Relaxed structures from a DFT study of these cases:
- bis(ethylcyclopentadienyl)ruthenium adsorbed on a full inhibitor layer of iodoethane (bound by EtI → C2H4* + I* + ½ H2; 2.5 per nm²) on bare Ru(0001)
- the reaction Ru(EtCp)2 → C14H17Ru* + H* (by C-H scission; Ru(EtCp)2 = bis(ethylcyclopentadienyl)ruthenium) at a full inhibitor layer of iodoethane (bound by EtI → C2H4* + I* + ½ H2; 2.5 per nm²) on bare Ru(0001)
- the reaction [I]* + Ru(EtCp)2 → EtCp* + [I]Ru(EtCp) (Ru(EtCp)2 = bis(ethylcyclopentadienyl)ruthenium) at a full inhibitor layer of iodoethane (bound by EtI → C2H4* + I* + ½ H2; 2.5 per nm²) on bare Ru(0001)
- bis(ethylcyclopentadienyl)ruthenium adsorbed on a full inhibitor layer of iodoethane (bound by EtI → C2H4* + I* + ½ H2; 2.5 per nm²), less one molecule per cell, on bare Ru(0001)
- the reaction Ru(EtCp)2 → C14H17Ru* + H* (by C-H scission; Ru(EtCp)2 = bis(ethylcyclopentadienyl)ruthenium) at a full inhibitor layer of iodoethane (bound by EtI → C2H4* + I* + ½ H2; 2.5 per nm²), less one molecule per cell, on bare Ru(0001)

They can include metastable forms and reference structures, such as a clean host or a free molecule. Learned potentials proposed many of the starting structures, and made any amorphous part.

A slab (C22H34I4Ru101), relaxed in r2SCAN+rVV10 with the first 50 atoms held:
161
Lattice="13.485 0 0 -6.7425 11.6784 0 0 0 27.5" pbc="T T F"
Ru 0 1.557 6
Ru 2.697 1.557 6
Ru 5.394 1.557 6
Ru 8.091 1.557 6
Ru 10.788 1.557 6
Ru -1.349 3.893 6
Ru 1.348 3.893 6
Ru 4.045 3.893 6
Ru 6.742 3.893 6
Ru 9.439 3.893 6
Ru -2.697 6.229 6
Ru 0 6.229 6
Ru 2.697 6.229 6
Ru 5.394 6.229 6
Ru 8.091 6.229 6
Ru -4.046 8.564 6
Ru -1.349 8.564 6
Ru 1.348 8.564 6
Ru 4.045 8.564 6
Ru 6.742 8.564 6
Ru -5.394 10.9 6
Ru -2.697 10.9 6
Ru 0 10.9 6
Ru 2.697 10.9 6
Ru 5.394 10.9 6
Ru 1.348 0.779 8.126
Ru 4.045 0.779 8.126
Ru 6.742 0.779 8.126
Ru 9.439 0.779 8.126
Ru 12.136 0.779 8.126
Ru 0 3.114 8.126
Ru 2.697 3.114 8.126
Ru 5.394 3.114 8.126
Ru 8.091 3.114 8.126
Ru 10.788 3.114 8.126
Ru -1.349 5.45 8.126
Ru 1.348 5.45 8.126
Ru 4.045 5.45 8.126
Ru 6.742 5.45 8.126
Ru 9.439 5.45 8.126
Ru -2.697 7.786 8.126
Ru 0 7.786 8.126
Ru 2.697 7.786 8.126
Ru 5.394 7.786 8.126
Ru 8.091 7.786 8.126
Ru -4.046 10.121 8.126
Ru -1.349 10.121 8.126
Ru 1.348 10.121 8.126
Ru 4.045 10.121 8.126
Ru 6.742 10.121 8.126
Ru 0.005 1.562 10.247
Ru 1.337 3.896 10.211
Ru -2.689 10.903 10.218
Ru 2.71 10.904 10.205
Ru 8.103 1.545 10.26
Ru 2.703 1.562 10.267
Ru 5.385 1.558 10.255
Ru 10.79 1.558 10.252
Ru -1.359 3.868 10.257
Ru 4.034 3.879 10.263
Ru 6.736 3.894 10.255
Ru 9.454 3.887 10.263
Ru -2.7 6.22 10.252
Ru 0.005 6.228 10.253
Ru 2.689 6.217 10.254
Ru 5.397 6.221 10.251
Ru 8.094 6.226 10.25
Ru -4.053 8.576 10.269
Ru -1.346 8.571 10.254
Ru 1.349 8.578 10.255
Ru 4.044 8.568 10.256
Ru 6.748 8.567 10.261
Ru -5.387 10.885 10.255
Ru 0.017 10.884 10.262
Ru 5.399 10.891 10.25
Ru 1.335 0.755 12.289
Ru 4.027 0.758 12.295
Ru 6.739 0.784 12.282
Ru 9.456 0.774 12.299
Ru -0.001 3.125 12.303
Ru 5.39 3.096 12.299
Ru 8.102 3.089 12.297
Ru 10.796 3.094 12.298
Ru -1.357 5.438 12.297
Ru 1.35 5.423 12.292
Ru 9.438 5.43 12.312
Ru 4.057 5.453 12.289
Ru 6.76 5.455 12.3
Ru -2.677 7.769 12.282
Ru 0.008 7.773 12.284
Ru 2.7 7.762 12.287
Ru 5.38 7.794 12.294
Ru 8.085 7.781 12.311
Ru -1.36 10.126 12.294
Ru 4.027 10.119 12.293
Ru 6.735 10.118 12.304
Ru 12.158 0.78 12.402
Ru 2.7 3.1 12.416
Ru -4.036 10.109 12.437
Ru 1.332 10.108 12.404
C 13.399 0.099 14.084
C 1.467 3.829 14.074
C -2.772 10.805 14.083
C 2.553 10.791 14.063
H 9.355 0.2 14.322
H 0.904 0.58 14.313
H 0.485 3.36 14.344
H 1.414 4.922 14.326
H -1.771 10.339 14.299
H 3.528 10.291 14.311
H 4.005 0.206 14.369
H 6.693 10.698 14.369
C 12.233 0.834 14.53
C 2.663 3.146 14.539
C 1.365 10.101 14.527
I 6.717 2.287 14.57
I 8.092 6.212 14.564
I -1.274 7.002 14.562
I 4.012 7 14.569
C -3.916 10.05 14.558
H 11.462 0.266 15.042
H 12.38 1.816 14.969
H 2.539 2.176 15.013
H 3.447 3.752 14.982
H -3.725 9.063 14.966
H 1.49 9.116 14.966
H 0.589 10.704 14.988
H -2.329 4.113 15.114
H -4.695 10.593 15.083
H 9.906 1.809 15.659
C 10.64 3.878 16.036
C 9.967 2.654 16.325
H 0.729 2.574 16.59
H 8.656 0.138 16.811
C 10.473 4.744 17.16
H -2.631 5.749 17.25
H 12.855 0.37 17.362
C 0.179 2.452 17.511
C 9.383 2.745 17.628
Ru 11.555 2.962 17.791
C 8.846 0.287 17.876
C -0.534 1.286 17.924
H 9.897 0.054 18.062
H 7.477 1.934 18.074
C 9.699 4.046 18.138
C 8.53 1.716 18.299
H 1.486 11.249 18.421
C 0.064 3.429 18.545
H 0.499 4.417 18.526
H 9.39 4.431 19.099
C 12.398 1.549 19.214
H 8.638 1.821 19.382
C -0.724 2.878 19.607
H 11.812 0.862 19.807
H -1.879 5.349 20.122
H -0.183 5.486 20.586
C -1.047 3.52 20.92
C -1.14 5.039 20.863
H 11.497 3.102 21.287
H -0.28 3.231 21.65
H -1.426 5.449 21.832

A slab (C22H34I4Ru101), relaxed in r2SCAN+rVV10 with the first 50 atoms held:
161
Lattice="13.485 0 0 -6.7425 11.6784 0 0 0 27.5" pbc="T T F"
Ru 0 1.557 6
Ru 2.697 1.557 6
Ru 5.394 1.557 6
Ru 8.091 1.557 6
Ru 10.788 1.557 6
Ru -1.349 3.893 6
Ru 1.348 3.893 6
Ru 4.045 3.893 6
Ru 6.742 3.893 6
Ru 9.439 3.893 6
Ru -2.697 6.229 6
Ru 0 6.229 6
Ru 2.697 6.229 6
Ru 5.394 6.229 6
Ru 8.091 6.229 6
Ru -4.046 8.564 6
Ru -1.349 8.564 6
Ru 1.348 8.564 6
Ru 4.045 8.564 6
Ru 6.742 8.564 6
Ru -5.394 10.9 6
Ru -2.697 10.9 6
Ru 0 10.9 6
Ru 2.697 10.9 6
Ru 5.394 10.9 6
Ru 1.348 0.779 8.126
Ru 4.045 0.779 8.126
Ru 6.742 0.779 8.126
Ru 9.439 0.779 8.126
Ru 12.136 0.779 8.126
Ru 0 3.114 8.126
Ru 2.697 3.114 8.126
Ru 5.394 3.114 8.126
Ru 8.091 3.114 8.126
Ru 10.788 3.114 8.126
Ru -1.349 5.45 8.126
Ru 1.348 5.45 8.126
Ru 4.045 5.45 8.126
Ru 6.742 5.45 8.126
Ru 9.439 5.45 8.126
Ru -2.697 7.786 8.126
Ru 0 7.786 8.126
Ru 2.697 7.786 8.126
Ru 5.394 7.786 8.126
Ru 8.091 7.786 8.126
Ru -4.046 10.121 8.126
Ru -1.349 10.121 8.126
Ru 1.348 10.121 8.126
Ru 4.045 10.121 8.126
Ru 6.742 10.121 8.126
Ru 0.005 1.563 10.247
Ru 1.337 3.897 10.211
Ru -2.689 10.903 10.217
Ru 2.709 10.904 10.205
Ru 8.103 1.545 10.26
Ru 2.702 1.561 10.267
Ru 5.385 1.558 10.255
Ru 10.79 1.558 10.253
Ru -1.359 3.869 10.257
Ru 4.034 3.88 10.263
Ru 6.735 3.894 10.256
Ru 9.454 3.887 10.264
Ru -2.701 6.22 10.252
Ru 0.005 6.228 10.254
Ru 2.688 6.217 10.254
Ru 5.397 6.221 10.252
Ru 8.094 6.226 10.252
Ru -4.054 8.576 10.268
Ru -1.347 8.571 10.253
Ru 1.35 8.578 10.255
Ru 4.044 8.568 10.257
Ru 6.748 8.566 10.262
Ru -5.388 10.885 10.256
Ru 0.017 10.883 10.262
Ru 5.399 10.891 10.251
Ru 1.334 0.755 12.29
Ru 4.026 0.758 12.294
Ru 6.738 0.784 12.284
Ru 9.456 0.773 12.3
Ru -0.001 3.125 12.304
Ru 5.389 3.096 12.299
Ru 8.101 3.09 12.298
Ru 10.796 3.094 12.299
Ru -1.357 5.439 12.299
Ru 1.349 5.422 12.293
Ru 9.439 5.429 12.314
Ru 4.056 5.453 12.29
Ru 6.76 5.455 12.301
Ru -2.679 7.77 12.28
Ru 0.008 7.775 12.284
Ru 2.7 7.762 12.288
Ru 5.38 7.793 12.296
Ru 8.084 7.781 12.313
Ru -1.361 10.126 12.293
Ru 4.026 10.119 12.293
Ru 6.734 10.118 12.305
Ru 12.157 0.781 12.403
Ru 2.699 3.099 12.415
Ru -4.036 10.11 12.437
Ru 1.332 10.109 12.405
C 13.396 0.097 14.086
C 1.469 3.825 14.074
C -2.777 10.805 14.089
C 2.549 10.789 14.07
H 9.351 0.196 14.331
H 0.901 0.577 14.314
H 1.417 4.916 14.328
H -1.776 10.338 14.304
H 3.522 10.287 14.317
H 4.001 0.205 14.374
H 0.49 3.354 14.353
H 6.689 10.696 14.369
C 12.231 0.833 14.533
C 2.667 3.142 14.537
C 1.359 10.098 14.529
I 6.713 2.288 14.569
I 8.096 6.206 14.568
I -1.288 7.027 14.555
I 4.008 6.996 14.573
C -3.921 10.049 14.56
H 11.457 0.266 15.04
H 12.381 1.812 14.978
H 2.543 2.173 15.014
H 3.454 3.748 14.975
H -3.733 9.062 14.967
H 1.482 9.112 14.966
H 0.581 10.7 14.988
H -4.702 10.593 15.082
H -2.18 4.099 15.154
H 9.902 1.873 15.637
C 10.744 3.892 16.056
C 9.989 2.709 16.312
H 0.727 2.44 16.717
H 8.565 0.252 16.762
H 0.218 5.288 16.778
H 1.835 4.59 16.884
C 10.59 4.761 17.181
H -2.457 5.741 17.295
H 12.737 0.283 17.383
C 1.106 5.209 17.41
H 1.539 6.205 17.522
C 0.148 2.323 17.622
C 9.365 2.828 17.595
C 8.695 0.402 17.836
Ru 11.541 2.917 17.832
H 7.4 2.116 17.945
C -0.633 1.179 17.975
H 9.719 0.119 18.089
C 9.743 4.104 18.126
C 8.427 1.849 18.228
H 1.265 11.402 18.346
C 0.042 3.291 18.673
C 0.745 4.61 18.763
H 9.433 4.499 19.082
C 12.261 1.428 19.251
H 8.482 1.962 19.315
H 0.112 5.304 19.324
H 1.658 4.481 19.357
C -0.811 2.728 19.676
H 11.621 0.754 19.799
H -1.087 3.212 20.602

A slab (C22H34I4Ru101), relaxed in r2SCAN+rVV10 with the first 50 atoms held:
161
Lattice="13.485 0 0 -6.7425 11.6784 0 0 0 27.5" pbc="T T F"
Ru 0 1.557 6
Ru 2.697 1.557 6
Ru 5.394 1.557 6
Ru 8.091 1.557 6
Ru 10.788 1.557 6
Ru -1.349 3.893 6
Ru 1.348 3.893 6
Ru 4.045 3.893 6
Ru 6.742 3.893 6
Ru 9.439 3.893 6
Ru -2.697 6.229 6
Ru 0 6.229 6
Ru 2.697 6.229 6
Ru 5.394 6.229 6
Ru 8.091 6.229 6
Ru -4.046 8.564 6
Ru -1.349 8.564 6
Ru 1.348 8.564 6
Ru 4.045 8.564 6
Ru 6.742 8.564 6
Ru -5.394 10.9 6
Ru -2.697 10.9 6
Ru 0 10.9 6
Ru 2.697 10.9 6
Ru 5.394 10.9 6
Ru 1.348 0.779 8.126
Ru 4.045 0.779 8.126
Ru 6.742 0.779 8.126
Ru 9.439 0.779 8.126
Ru 12.136 0.779 8.126
Ru 0 3.114 8.126
Ru 2.697 3.114 8.126
Ru 5.394 3.114 8.126
Ru 8.091 3.114 8.126
Ru 10.788 3.114 8.126
Ru -1.349 5.45 8.126
Ru 1.348 5.45 8.126
Ru 4.045 5.45 8.126
Ru 6.742 5.45 8.126
Ru 9.439 5.45 8.126
Ru -2.697 7.786 8.126
Ru 0 7.786 8.126
Ru 2.697 7.786 8.126
Ru 5.394 7.786 8.126
Ru 8.091 7.786 8.126
Ru -4.046 10.121 8.126
Ru -1.349 10.121 8.126
Ru 1.348 10.121 8.126
Ru 4.045 10.121 8.126
Ru 6.742 10.121 8.126
Ru 0.002 1.567 10.24
Ru 5.383 1.558 10.249
Ru 1.334 3.891 10.208
Ru 2.686 6.215 10.245
Ru 5.391 6.22 10.242
Ru 8.092 6.229 10.249
Ru -1.348 8.57 10.244
Ru 1.348 8.577 10.242
Ru 4.04 8.569 10.249
Ru 6.743 8.561 10.24
Ru -5.381 10.884 10.242
Ru -2.691 10.903 10.215
Ru 2.704 10.905 10.21
Ru 8.107 1.549 10.259
Ru 2.706 1.56 10.255
Ru 10.797 1.571 10.286
Ru -1.358 3.861 10.282
Ru 4.035 3.881 10.254
Ru 6.737 3.887 10.257
Ru 9.466 3.883 10.297
Ru -2.71 6.212 10.258
Ru 0.002 6.226 10.253
Ru -4.049 8.582 10.256
Ru 0.015 10.885 10.254
Ru 5.397 10.897 10.26
Ru 1.345 0.748 12.281
Ru 9.437 0.746 12.299
Ru 4.025 0.756 12.289
Ru 6.731 0.785 12.278
Ru 0.049 3.086 12.337
Ru 5.383 3.097 12.291
Ru 8.083 3.098 12.303
Ru 1.356 5.419 12.283
Ru -1.351 5.486 12.321
Ru 4.052 5.456 12.28
Ru 6.75 5.458 12.282
Ru 9.399 5.463 12.321
Ru -2.68 7.773 12.277
Ru 0.005 7.775 12.267
Ru 2.693 7.757 12.273
Ru 5.37 7.795 12.28
Ru 8.08 7.799 12.28
Ru -1.359 10.129 12.282
Ru 4.019 10.108 12.281
Ru 6.759 10.11 12.29
Ru 12.149 0.736 12.394
Ru 2.707 3.097 12.4
Ru -4.023 10.106 12.441
Ru 1.316 10.094 12.391
Ru 10.731 3.069 12.545
H -1.344 3.899 13.277
C 6.75 11.608 14.017
C 1.536 3.828 14.063
C 2.511 10.717 14.053
C -2.749 10.801 14.083
H 9.315 0.124 14.285
H 0.956 0.47 14.289
H 1.466 4.927 14.291
H 3.471 10.198 14.299
H -1.74 10.345 14.284
H 6.874 10.509 14.254
H 4.02 0.197 14.38
H 0.569 3.343 14.353
C 12.269 0.504 14.501
C 2.745 3.174 14.524
C 1.309 10.064 14.521
I 6.638 2.301 14.561
I 7.798 6.466 14.557
I 3.923 7.003 14.573
I -1.204 7.096 14.568
C -3.875 10.022 14.559
C 10.345 3.121 14.68
H 3.531 3.794 14.942
H 12.297 1.481 14.972
H 2.645 2.207 15.01
H 10.372 5.322 15.046
H -3.662 9.035 14.957
H 1.403 9.075 14.955
H 0.549 10.691 14.979
H 4.84 11.49 14.972
H -4.656 10.546 15.101
C 10.137 4.343 15.417
H 10.046 1.043 15.51
C 9.958 2.105 15.631
H 0.69 2.089 16.11
H 0.506 4.786 16.343
Ru 11.49 3.235 16.695
C 9.511 4.106 16.688
C 9.41 2.688 16.815
C 0.13 2.632 16.855
C 0.035 4.051 16.979
H 8.015 5.47 17.31
H 9.649 6.017 17.606
H 9.006 2.143 17.655
C 9.003 5.134 17.65
H -1.211 6.41 17.844
C -0.614 2.041 17.915
H 12.755 0.984 18.1
C -0.761 4.354 18.125
C -1.164 3.103 18.697
C -1.007 5.723 18.671
H 1.082 6.285 18.852
C 8.868 4.642 19.086
H 8.15 3.822 19.154
H -1.901 5.714 19.3
H 9.822 4.28 19.469
C 0.189 6.236 19.477
H 11.715 2.984 19.583
H 8.516 5.443 19.737
H -0.005 7.234 19.873
H 0.407 5.572 20.316

A slab (C22H34I4Ru101), relaxed in r2SCAN+rVV10 with the first 50 atoms held:
161
Lattice="13.485 0 0 -6.7425 11.6784 0 0 0 27.5" pbc="T T F"
Ru 0 1.557 6
Ru 2.697 1.557 6
Ru 5.394 1.557 6
Ru 8.091 1.557 6
Ru 10.788 1.557 6
Ru -1.349 3.893 6
Ru 1.348 3.893 6
Ru 4.045 3.893 6
Ru 6.742 3.893 6
Ru 9.439 3.893 6
Ru -2.697 6.229 6
Ru 0 6.229 6
Ru 2.697 6.229 6
Ru 5.394 6.229 6
Ru 8.091 6.229 6
Ru -4.046 8.564 6
Ru -1.349 8.564 6
Ru 1.348 8.564 6
Ru 4.045 8.564 6
Ru 6.742 8.564 6
Ru -5.394 10.9 6
Ru -2.697 10.9 6
Ru 0 10.9 6
Ru 2.697 10.9 6
Ru 5.394 10.9 6
Ru 1.348 0.779 8.126
Ru 4.045 0.779 8.126
Ru 6.742 0.779 8.126
Ru 9.439 0.779 8.126
Ru 12.136 0.779 8.126
Ru 0 3.114 8.126
Ru 2.697 3.114 8.126
Ru 5.394 3.114 8.126
Ru 8.091 3.114 8.126
Ru 10.788 3.114 8.126
Ru -1.349 5.45 8.126
Ru 1.348 5.45 8.126
Ru 4.045 5.45 8.126
Ru 6.742 5.45 8.126
Ru 9.439 5.45 8.126
Ru -2.697 7.786 8.126
Ru 0 7.786 8.126
Ru 2.697 7.786 8.126
Ru 5.394 7.786 8.126
Ru 8.091 7.786 8.126
Ru -4.046 10.121 8.126
Ru -1.349 10.121 8.126
Ru 1.348 10.121 8.126
Ru 4.045 10.121 8.126
Ru 6.742 10.121 8.126
Ru 0 1.564 10.229
Ru 5.379 1.559 10.248
Ru 1.334 3.893 10.224
Ru 0.003 6.222 10.246
Ru 2.699 6.22 10.24
Ru -1.355 8.572 10.239
Ru 1.349 8.58 10.243
Ru 4.041 8.573 10.243
Ru 6.747 8.556 10.245
Ru -5.383 10.88 10.244
Ru -2.694 10.903 10.216
Ru 2.706 10.905 10.211
Ru 8.107 1.548 10.259
Ru 2.707 1.566 10.26
Ru 10.798 1.564 10.274
Ru -1.351 3.862 10.273
Ru 4.029 3.889 10.26
Ru 6.737 3.888 10.262
Ru 9.459 3.876 10.286
Ru -2.711 6.211 10.257
Ru 5.389 6.215 10.251
Ru 8.098 6.221 10.271
Ru -4.051 8.577 10.254
Ru 0.012 10.883 10.254
Ru 5.394 10.892 10.255
Ru 1.343 0.733 12.259
Ru 9.442 0.747 12.297
Ru 4.021 0.75 12.284
Ru 6.723 0.783 12.273
Ru 0.046 3.083 12.325
Ru 5.372 3.101 12.285
Ru 8.078 3.104 12.314
Ru 1.378 5.448 12.282
Ru 9.424 5.425 12.32
Ru -1.339 5.48 12.313
Ru 4.022 5.453 12.303
Ru 6.742 5.454 12.302
Ru -2.695 7.763 12.276
Ru -0.009 7.786 12.258
Ru 2.7 7.769 12.273
Ru 5.401 7.793 12.279
Ru 8.092 7.789 12.291
Ru -1.365 10.126 12.28
Ru 4.018 10.101 12.287
Ru 6.743 10.117 12.288
Ru 12.149 0.745 12.403
Ru 2.67 3.072 12.443
Ru -4.028 10.099 12.442
Ru 1.316 10.104 12.397
Ru 10.727 3.097 12.484
H -1.313 3.887 13.269
C 6.701 11.642 14.048
C -2.763 10.727 14.115
C 2.515 10.723 14.075
H 9.348 0.128 14.307
H 0.927 0.45 14.317
C 1.44 3.245 14.282
H -1.769 10.239 14.301
H 3.457 10.175 14.328
H 6.775 10.548 14.295
H 4.042 0.108 14.426
H 0.604 2.541 14.412
C 12.238 0.603 14.52
C 10.129 3.329 14.515
I -1.298 7.092 14.531
I 6.746 7.087 14.531
C 1.285 10.106 14.525
I 6.538 2.281 14.557
C 2.761 2.751 14.561
H 1.188 4.234 14.64
I 2.847 6.459 14.617
C -3.916 9.973 14.562
H 9.784 5.562 14.689
H 2.874 1.719 14.878
H -3.747 8.973 14.945
H 12.299 1.578 14.995
H 3.458 3.43 15.042
H 1.34 9.118 14.968
H 0.539 10.761 14.966
H 4.775 11.622 14.993
C 9.675 4.563 15.117
H -4.692 10.515 15.095
H 10.067 1.292 15.463
C 9.829 2.338 15.517
C 9.019 4.325 16.373
H 0.184 5.231 16.355
H 0.356 2.541 16.461
C 9.118 2.919 16.61
Ru 11.099 3.722 16.593
H 7.262 5.401 16.81
C -0.377 4.583 17.013
C -0.29 3.161 17.06
H 8.736 6.308 17.075
C 8.281 5.32 17.209
H 8.733 2.386 17.468
H -1.667 7.058 17.506
C -1.302 5.022 18.011
C -1.168 2.7 18.081
H 12.157 1.671 18.366
C -1.595 6.435 18.401
C -1.787 3.845 18.669
C 8.184 4.981 18.69
H 7.693 4.019 18.845
H 0.457 6.987 18.841
H -2.571 6.481 18.891
H 9.17 4.932 19.149
H 7.598 5.737 19.216
C -0.518 7.001 19.33
H 10.992 3.828 19.486
H -0.744 8.031 19.61
H -0.441 6.407 20.243

A slab (C8H16I4Ru100), relaxed in r2SCAN+rVV10 with the first 50 atoms held:
128
Lattice="13.485 0 0 -6.7425 11.6784 0 0 0 22.5" pbc="T T F"
Ru 0 1.557 6
Ru 2.697 1.557 6
Ru 5.394 1.557 6
Ru 8.091 1.557 6
Ru 10.788 1.557 6
Ru -1.349 3.893 6
Ru 1.348 3.893 6
Ru 4.045 3.893 6
Ru 6.742 3.893 6
Ru 9.439 3.893 6
Ru -2.697 6.229 6
Ru 0 6.229 6
Ru 2.697 6.229 6
Ru 5.394 6.229 6
Ru 8.091 6.229 6
Ru -4.046 8.564 6
Ru -1.349 8.564 6
Ru 1.348 8.564 6
Ru 4.045 8.564 6
Ru 6.742 8.564 6
Ru -5.394 10.9 6
Ru -2.697 10.9 6
Ru 0 10.9 6
Ru 2.697 10.9 6
Ru 5.394 10.9 6
Ru 1.348 0.779 8.126
Ru 4.045 0.779 8.126
Ru 6.742 0.779 8.126
Ru 9.439 0.779 8.126
Ru 12.136 0.779 8.126
Ru 0 3.114 8.126
Ru 2.697 3.114 8.126
Ru 5.394 3.114 8.126
Ru 8.091 3.114 8.126
Ru 10.788 3.114 8.126
Ru -1.349 5.45 8.126
Ru 1.348 5.45 8.126
Ru 4.045 5.45 8.126
Ru 6.742 5.45 8.126
Ru 9.439 5.45 8.126
Ru -2.697 7.786 8.126
Ru 0 7.786 8.126
Ru 2.697 7.786 8.126
Ru 5.394 7.786 8.126
Ru 8.091 7.786 8.126
Ru -4.046 10.121 8.126
Ru -1.349 10.121 8.126
Ru 1.348 10.121 8.126
Ru 4.045 10.121 8.126
Ru 6.742 10.121 8.126
Ru 0.003 1.561 10.236
Ru 10.786 1.557 10.249
Ru 1.336 3.896 10.227
Ru 2.7 6.221 10.245
Ru -2.691 10.904 10.219
Ru 2.71 10.903 10.206
Ru 5.393 10.891 10.248
Ru 8.103 1.546 10.261
Ru 2.703 1.565 10.274
Ru 5.381 1.56 10.258
Ru -1.356 3.867 10.257
Ru 4.032 3.885 10.272
Ru 6.738 3.887 10.256
Ru 9.449 3.891 10.257
Ru -2.704 6.218 10.254
Ru 0.003 6.222 10.25
Ru 5.391 6.216 10.256
Ru 8.101 6.218 10.257
Ru -4.049 8.579 10.26
Ru -1.353 8.569 10.252
Ru 1.344 8.579 10.254
Ru 4.046 8.571 10.254
Ru 6.745 8.561 10.256
Ru -5.387 10.884 10.255
Ru 0.014 10.884 10.261
Ru 1.332 0.744 12.273
Ru 4.025 0.754 12.296
Ru 6.732 0.786 12.282
Ru 9.456 0.77 12.299
Ru -0.001 3.12 12.296
Ru 5.388 3.104 12.3
Ru 8.106 3.109 12.315
Ru 10.786 3.102 12.291
Ru -1.363 5.424 12.303
Ru 1.37 5.444 12.289
Ru 9.453 5.403 12.295
Ru 4.022 5.455 12.31
Ru 6.76 5.45 12.304
Ru -2.697 7.752 12.287
Ru -0.011 7.779 12.282
Ru 2.699 7.773 12.281
Ru 5.41 7.79 12.298
Ru 8.095 7.78 12.29
Ru -1.362 10.125 12.292
Ru 4.02 10.11 12.296
Ru 6.721 10.124 12.296
Ru 12.153 0.778 12.411
Ru -4.035 10.107 12.435
Ru 1.322 10.113 12.404
Ru 2.672 3.076 12.453
C 13.349 0.064 14.098
C -2.765 10.748 14.104
C 2.538 10.79 14.073
H 9.367 0.2 14.325
H 0.853 0.513 14.348
C 1.428 3.307 14.302
H -1.778 10.248 14.305
H 3.492 10.259 14.329
H 4.049 0.134 14.408
H 6.617 10.658 14.367
C 12.179 0.803 14.539
H 0.58 2.626 14.453
C 1.323 10.144 14.528
I 6.742 2.329 14.566
C 2.741 2.786 14.575
H 1.204 4.309 14.648
I 2.918 6.499 14.63
I -1.379 6.949 14.561
I 6.862 6.985 14.562
C -3.929 10.011 14.555
H 2.827 1.754 14.902
H -3.769 9.013 14.949
H 11.396 0.238 15.03
H 12.322 1.784 14.979
H 3.46 3.451 15.043
H 1.406 9.161 14.978
H 0.564 10.78 14.974
H -4.702 10.566 15.078

A slab (C15H25I3Ru100), relaxed in r2SCAN+rVV10 with the first 50 atoms held:
143
Lattice="13.485 0 0 -6.7425 11.6784 0 0 0 27.5" pbc="T T F"
Ru 0 1.557 6
Ru 2.697 1.557 6
Ru 5.394 1.557 6
Ru 8.091 1.557 6
Ru 10.788 1.557 6
Ru -1.349 3.893 6
Ru 1.348 3.893 6
Ru 4.045 3.893 6
Ru 6.742 3.893 6
Ru 9.439 3.893 6
Ru -2.697 6.229 6
Ru 0 6.229 6
Ru 2.697 6.229 6
Ru 5.394 6.229 6
Ru 8.091 6.229 6
Ru -4.046 8.564 6
Ru -1.349 8.564 6
Ru 1.348 8.564 6
Ru 4.045 8.564 6
Ru 6.742 8.564 6
Ru -5.394 10.9 6
Ru -2.697 10.9 6
Ru 0 10.9 6
Ru 2.697 10.9 6
Ru 5.394 10.9 6
Ru 1.348 0.779 8.126
Ru 4.045 0.779 8.126
Ru 6.742 0.779 8.126
Ru 9.439 0.779 8.126
Ru 12.136 0.779 8.126
Ru 0 3.114 8.126
Ru 2.697 3.114 8.126
Ru 5.394 3.114 8.126
Ru 8.091 3.114 8.126
Ru 10.788 3.114 8.126
Ru -1.349 5.45 8.126
Ru 1.348 5.45 8.126
Ru 4.045 5.45 8.126
Ru 6.742 5.45 8.126
Ru 9.439 5.45 8.126
Ru -2.697 7.786 8.126
Ru 0 7.786 8.126
Ru 2.697 7.786 8.126
Ru 5.394 7.786 8.126
Ru 8.091 7.786 8.126
Ru -4.046 10.121 8.126
Ru -1.349 10.121 8.126
Ru 1.348 10.121 8.126
Ru 4.045 10.121 8.126
Ru 6.742 10.121 8.126
Ru 8.096 1.547 10.245
Ru 2.698 1.551 10.243
Ru 10.786 1.563 10.231
Ru 4.041 3.886 10.246
Ru -2.698 6.22 10.245
Ru 5.391 6.222 10.249
Ru 8.089 6.231 10.246
Ru -2.684 10.898 10.213
Ru 2.71 10.904 10.205
Ru -0.005 1.548 10.252
Ru 5.378 1.565 10.254
Ru -1.352 3.879 10.257
Ru 1.348 3.897 10.255
Ru 6.734 3.892 10.252
Ru 9.45 3.887 10.255
Ru -0.001 6.233 10.256
Ru 2.687 6.214 10.265
Ru -4.055 8.58 10.259
Ru -1.346 8.565 10.263
Ru 1.339 8.569 10.274
Ru 4.041 8.573 10.258
Ru 6.752 8.579 10.253
Ru -5.396 10.892 10.266
Ru 0.011 10.875 10.263
Ru 5.407 10.906 10.259
Ru 4.042 0.75 12.287
Ru 1.345 0.784 12.285
Ru 6.735 0.783 12.275
Ru 9.439 0.762 12.272
Ru 0.022 3.12 12.273
Ru 5.392 3.103 12.295
Ru 8.094 3.086 12.285
Ru 10.798 3.07 12.289
Ru -1.363 5.421 12.321
Ru 4.049 5.439 12.291
Ru 9.416 5.427 12.283
Ru 1.34 5.452 12.303
Ru 6.756 5.455 12.292
Ru -2.692 7.757 12.286
Ru 2.705 7.763 12.3
Ru 5.392 7.804 12.281
Ru 8.087 7.781 12.305
Ru -1.366 10.129 12.298
Ru 4.058 10.128 12.29
Ru 6.726 10.132 12.297
Ru 2.685 3.115 12.411
Ru 0.001 7.763 12.367
Ru -4.059 10.119 12.421
Ru 1.328 10.113 12.406
Ru 12.147 0.811 12.481
C 2.601 10.847 14.028
C -2.854 10.845 14.09
C 1.614 2.405 14.182
C -1.63 6.924 14.16
H -2.613 7.473 14.238
H 3.959 0.258 14.334
H 9.422 0.255 14.286
H 3.556 10.319 14.282
H 1.653 1.33 14.436
C 11.651 1.834 14.407
H 0.642 2.844 14.446
H -1.884 10.358 14.358
C 2.77 3.198 14.534
C -1.561 5.524 14.54
I 4.148 7.028 14.531
C -4.055 10.165 14.547
C 1.414 10.191 14.527
C 12.311 0.57 14.606
I 6.762 2.279 14.572
I 8.096 6.206 14.574
C -0.426 7.571 14.646
H 10.6 1.912 14.686
H -1.285 2.735 14.664
H -2.439 4.913 14.712
H 2.586 4.188 14.942
H -0.415 8.623 14.887
H -0.157 0.587 14.983
H 3.636 2.702 14.96
H -3.94 9.195 15.02
H 1.559 9.22 14.981
H -4.84 10.767 14.997
H 0.657 10.811 14.999
H 4.996 11.425 15.016
C -0.349 5.372 15.297
C 0.295 6.589 15.42
H -0.052 4.469 15.817
H 1.982 7.686 16.169
C 1.304 6.891 16.479
H 1.919 6.007 16.674
H 0.008 8.223 17.604
C 0.606 7.326 17.774
H -0.061 6.543 18.138
H 1.339 7.548 18.552
